Relaxed structures: Pm-3m RuAl(110) on R-3m NaInS2(10-14)

9 cells of RuAl(110) on 4 of NaInS2(10-14), with [1-1-2] along [1-210]; the film is strained by +4.4% and +2.1% in the plane and −2.2% along its normal. The learned potential PET-MAD placed the film on the substrate, for up to three pairs of terminations. DFT then relaxed up to 6 Å on each side of the interface, with the rest of the substrate held and the rest of the film rigid, and the same atoms of each slab alone.

The interface (54 Al, 28 In, 28 Na, 54 Ru and 56 S atoms), relaxed in r2SCAN+rVV10:
220
Lattice="7.6152 0 0 0 15.8037 0 0 0 43.2" pbc="T T F"
S 1.908 6.941 6.91
S 5.716 6.941 6.91
S 1.908 14.843 6.91
S 5.716 14.843 6.91
Na 0.003 4.764 7.07
Na 3.811 4.764 7.07
Na 0.003 12.666 7.07
Na 3.811 12.666 7.07
S 1.902 2.556 7.209
S 5.71 2.556 7.209
S 1.902 10.458 7.209
S 5.71 10.458 7.209
In 0.003 0.693 7.346
In 3.81 0.693 7.346
In 0.003 8.595 7.346
In 3.81 8.595 7.346
Na 1.904 6.601 9.819
Na 5.712 6.601 9.819
Na 1.904 14.502 9.819
Na 5.712 14.502 9.819
S 0 0.837 9.881
S 3.808 0.837 9.881
In 1.904 2.686 9.858
In 5.712 2.686 9.858
S 0 8.739 9.881
S 3.808 8.739 9.881
In 1.904 10.588 9.858
In 5.712 10.588 9.858
S 0 4.488 9.95
S 3.808 4.488 9.95
S 0 12.389 9.95
S 3.808 12.389 9.95
S 1.904 2.686 12.518
S 5.711 2.686 12.518
S 1.904 10.588 12.518
S 5.711 10.588 12.518
Na 0 0.563 12.616
Na 3.808 0.563 12.616
In 0 4.514 12.616
In 3.808 4.514 12.616
Na 0 8.465 12.616
Na 3.808 8.465 12.616
In 0 12.416 12.616
In 3.808 12.416 12.616
S 1.904 6.342 12.715
S 5.711 6.342 12.715
S 1.904 14.243 12.715
S 5.711 14.243 12.715
S 0 4.521 15.257
S 3.808 4.521 15.257
S 0 12.422 15.257
S 3.808 12.422 15.257
Na 1.904 2.398 15.356
Na 5.711 2.398 15.356
In 1.904 6.348 15.356
In 5.711 6.348 15.356
Na 1.904 10.299 15.356
Na 5.711 10.299 15.356
In 1.904 14.25 15.356
In 5.711 14.25 15.356
S 0 0.275 15.455
S 3.808 0.275 15.455
S 0 8.176 15.455
S 3.808 8.176 15.455
S 1.904 6.355 17.997
S 5.711 6.355 17.997
S 1.904 14.257 17.997
S 5.711 14.257 17.997
In 0 0.281 18.096
In 3.808 0.281 18.096
Na 0 4.232 18.096
Na 3.808 4.232 18.096
In 0 8.183 18.096
In 3.808 8.183 18.096
Na 0 12.134 18.096
Na 3.808 12.134 18.096
S 1.904 2.109 18.195
S 5.711 2.109 18.195
S 1.904 10.011 18.195
S 5.711 10.011 18.195
S 0.045 0.254 20.716
S 3.792 0.254 20.733
S 0.051 8.169 20.691
S 3.764 8.166 20.666
In 1.921 2.103 20.753
In 1.934 10.021 20.788
In 5.724 10.044 20.762
In 5.733 2.085 20.91
Na 5.74 6.045 20.871
Na 1.909 6.056 20.892
Na 5.753 13.888 20.904
Na 1.887 13.95 20.942
S 0.089 3.906 21.038
S 3.737 11.901 21.034
S 3.755 3.892 21.085
S 0.115 11.815 21.173
S 5.619 9.918 23.207
Na 3.98 7.838 23.345
Na 7.516 0.041 23.415
Na 7.55 8.047 23.43
Na 3.954 15.671 23.425
S 5.81 2.036 23.533
S 5.743 5.955 23.636
In 4.002 4.001 23.734
In 7.562 4.02 23.722
In 3.89 11.852 23.717
In 7.48 11.586 23.855
S 5.763 13.673 23.853
S 2.249 9.809 24.2
S 1.605 13.88 24.281
S 2.073 1.481 24.495
S 1.938 6.511 24.521
Ru 3.318 13.597 25.906
Ru 5.827 1.417 25.989
Ru 5.832 6.646 25.997
Ru 3.074 8.373 26.003
Ru 0.68 10.102 25.957
Ru 5.708 11.992 26.016
Ru 0.941 15.461 26.021
Ru 3.255 3.115 26.073
Ru 0.769 4.902 26.061
Al 5.746 9.26 26.144
Al 5.969 14.673 26.12
Al 0.672 2.299 26.231
Al 3.368 5.715 26.241
Al 3.409 0.5 26.268
Al 5.817 4.029 26.289
Al 0.621 7.509 26.283
Al 3.212 10.992 26.284
Al 0.769 12.766 26.263
Al 7.128 0.514 28.098
Al 4.575 2.246 28.128
Al 2.013 4.009 28.137
Al 7.08 5.776 28.131
Al 4.524 7.534 28.089
Al 1.976 9.255 28.144
Ru 4.532 10.148 28.149
Al 7.035 11.048 28.105
Al 4.57 12.79 28.149
Ru 7.129 13.702 28.144
Al 2.069 14.544 28.111
Ru 2.033 1.387 28.181
Ru 7.089 3.137 28.212
Ru 4.559 4.892 28.219
Ru 2.007 6.629 28.184
Ru 7.037 8.428 28.19
Ru 2.004 11.909 28.196
Ru 4.615 15.386 28.157
Al 3.306 0.489 30.211
Ru 5.828 1.365 30.207
Al 0.752 2.244 30.232
Ru 3.285 3.129 30.205
Al 5.824 4.006 30.24
Ru 0.746 4.891 30.206
Al 3.274 5.771 30.235
Ru 5.81 6.651 30.206
Al 0.736 7.534 30.219
Ru 3.29 8.401 30.204
Al 5.811 9.294 30.225
Ru 0.744 10.178 30.195
Al 3.3 11.033 30.225
Ru 5.835 11.921 30.206
Al 0.738 12.802 30.225
Ru 3.281 13.665 30.204
Al 5.834 14.539 30.222
Ru 0.755 15.422 30.194
Al 7.093 0.5 32.259
Ru 2.017 1.379 32.279
Al 4.555 2.256 32.259
Ru 7.094 3.135 32.279
Al 2.017 4.012 32.259
Ru 4.555 4.891 32.279
Al 7.093 5.768 32.259
Ru 2.017 6.647 32.279
Al 4.555 7.524 32.259
Ru 7.094 8.403 32.279
Al 2.017 9.28 32.259
Ru 4.555 10.159 32.279
Al 7.093 11.036 32.259
Ru 2.017 11.915 32.279
Al 4.555 12.792 32.259
Ru 7.094 13.671 32.279
Al 2.017 14.548 32.259
Ru 4.555 15.427 32.279
Al 3.284 0.498 34.333
Ru 5.823 1.376 34.294
Al 0.745 2.254 34.333
Ru 3.285 3.132 34.294
Al 5.822 4.01 34.333
Ru 0.747 4.888 34.294
Al 3.284 5.766 34.333
Ru 5.823 6.644 34.294
Al 0.745 7.522 34.333
Ru 3.285 8.399 34.294
Al 5.822 9.278 34.333
Ru 0.747 10.155 34.294
Al 3.284 11.034 34.333
Ru 5.823 11.911 34.294
Al 0.745 12.79 34.333
Ru 3.285 13.667 34.294
Al 5.822 14.546 34.333
Ru 0.747 15.423 34.294
Al 7.092 0.498 36.312
Ru 2.017 1.375 36.335
Al 4.553 2.253 36.312
Ru 7.094 3.131 36.335
Al 2.015 4.009 36.312
Ru 4.555 4.887 36.335
Al 7.092 5.765 36.312
Ru 2.017 6.643 36.335
Al 4.553 7.521 36.312
Ru 7.094 8.399 36.335
Al 2.015 9.277 36.312
Ru 4.555 10.155 36.335
Al 7.092 11.033 36.312
Ru 2.017 11.911 36.335
Al 4.553 12.789 36.312
Ru 7.094 13.667 36.335
Al 2.015 14.545 36.312
Ru 4.555 15.423 36.335

The strained slab of Pm-3m RuAl(110) alone (54 Al and 54 Ru atoms), relaxed in r2SCAN+rVV10:
108
Lattice="7.6152 0 0 0 15.8037 0 0 0 24" pbc="T T F"
Al 3.309 0.501 6.915
Ru 5.847 1.379 6.867
Al 0.771 2.257 6.915
Ru 3.309 3.135 6.867
Al 5.848 4.013 6.915
Ru 0.771 4.891 6.867
Al 3.309 5.769 6.915
Ru 5.847 6.647 6.867
Al 0.771 7.525 6.915
Ru 3.309 8.403 6.867
Al 5.848 9.281 6.915
Ru 0.771 10.159 6.867
Al 3.309 11.037 6.915
Ru 5.847 11.915 6.867
Al 0.771 12.793 6.915
Ru 3.309 13.671 6.867
Al 5.848 14.549 6.915
Ru 0.771 15.427 6.867
Al 7.116 0.5 8.899
Ru 2.039 1.378 8.939
Al 4.578 2.256 8.899
Ru 7.116 3.134 8.939
Al 2.039 4.012 8.899
Ru 4.578 4.89 8.939
Al 7.116 5.768 8.899
Ru 2.039 6.646 8.939
Al 4.578 7.524 8.899
Ru 7.116 8.402 8.939
Al 2.039 9.28 8.899
Ru 4.578 10.158 8.939
Al 7.116 11.036 8.899
Ru 2.039 11.914 8.939
Al 4.578 12.792 8.899
Ru 7.116 13.67 8.939
Al 2.039 14.548 8.899
Ru 4.578 15.426 8.939
Al 3.309 0.502 10.976
Ru 5.848 1.379 10.965
Al 0.771 2.257 10.976
Ru 3.309 3.135 10.965
Al 5.848 4.013 10.976
Ru 0.771 4.891 10.965
Al 3.309 5.769 10.976
Ru 5.848 6.647 10.965
Al 0.771 7.525 10.976
Ru 3.309 8.403 10.965
Al 5.848 9.281 10.976
Ru 0.771 10.159 10.965
Al 3.309 11.037 10.976
Ru 5.848 11.915 10.965
Al 0.771 12.793 10.976
Ru 3.309 13.671 10.965
Al 5.848 14.549 10.976
Ru 0.771 15.427 10.965
Al 7.117 0.502 13.014
Ru 2.041 1.38 13.034
Al 4.579 2.258 13.014
Ru 7.117 3.136 13.034
Al 2.04 4.014 13.014
Ru 4.579 4.892 13.034
Al 7.117 5.77 13.014
Ru 2.041 6.648 13.034
Al 4.579 7.526 13.014
Ru 7.117 8.404 13.034
Al 2.04 9.281 13.014
Ru 4.579 10.16 13.034
Al 7.117 11.037 13.014
Ru 2.041 11.916 13.034
Al 4.579 12.793 13.014
Ru 7.117 13.672 13.034
Al 2.04 14.549 13.014
Ru 4.579 15.428 13.034
Ru 5.847 1.377 15.049
Ru 3.308 3.133 15.049
Ru 0.77 4.889 15.049
Ru 5.847 6.645 15.049
Ru 3.308 8.401 15.049
Ru 0.77 10.157 15.049
Ru 5.847 11.913 15.049
Ru 3.308 13.669 15.049
Ru 0.77 15.425 15.049
Al 3.307 0.499 15.088
Al 0.769 2.255 15.088
Al 5.846 4.011 15.088
Al 3.307 5.767 15.088
Al 0.769 7.523 15.088
Al 5.846 9.279 15.088
Al 3.307 11.035 15.088
Al 0.769 12.791 15.088
Al 5.846 14.547 15.088
Al 7.115 0.499 17.066
Ru 2.04 1.376 17.09
Al 4.577 2.255 17.066
Ru 7.117 3.132 17.09
Al 2.038 4.011 17.066
Ru 4.579 4.888 17.09
Al 7.115 5.767 17.066
Ru 2.04 6.644 17.09
Al 4.577 7.523 17.066
Ru 7.117 8.4 17.09
Al 2.038 9.279 17.066
Ru 4.579 10.156 17.09
Al 7.115 11.035 17.066
Ru 2.04 11.912 17.09
Al 4.577 12.791 17.066
Ru 7.117 13.668 17.09
Al 2.038 14.547 17.066
Ru 4.579 15.424 17.09
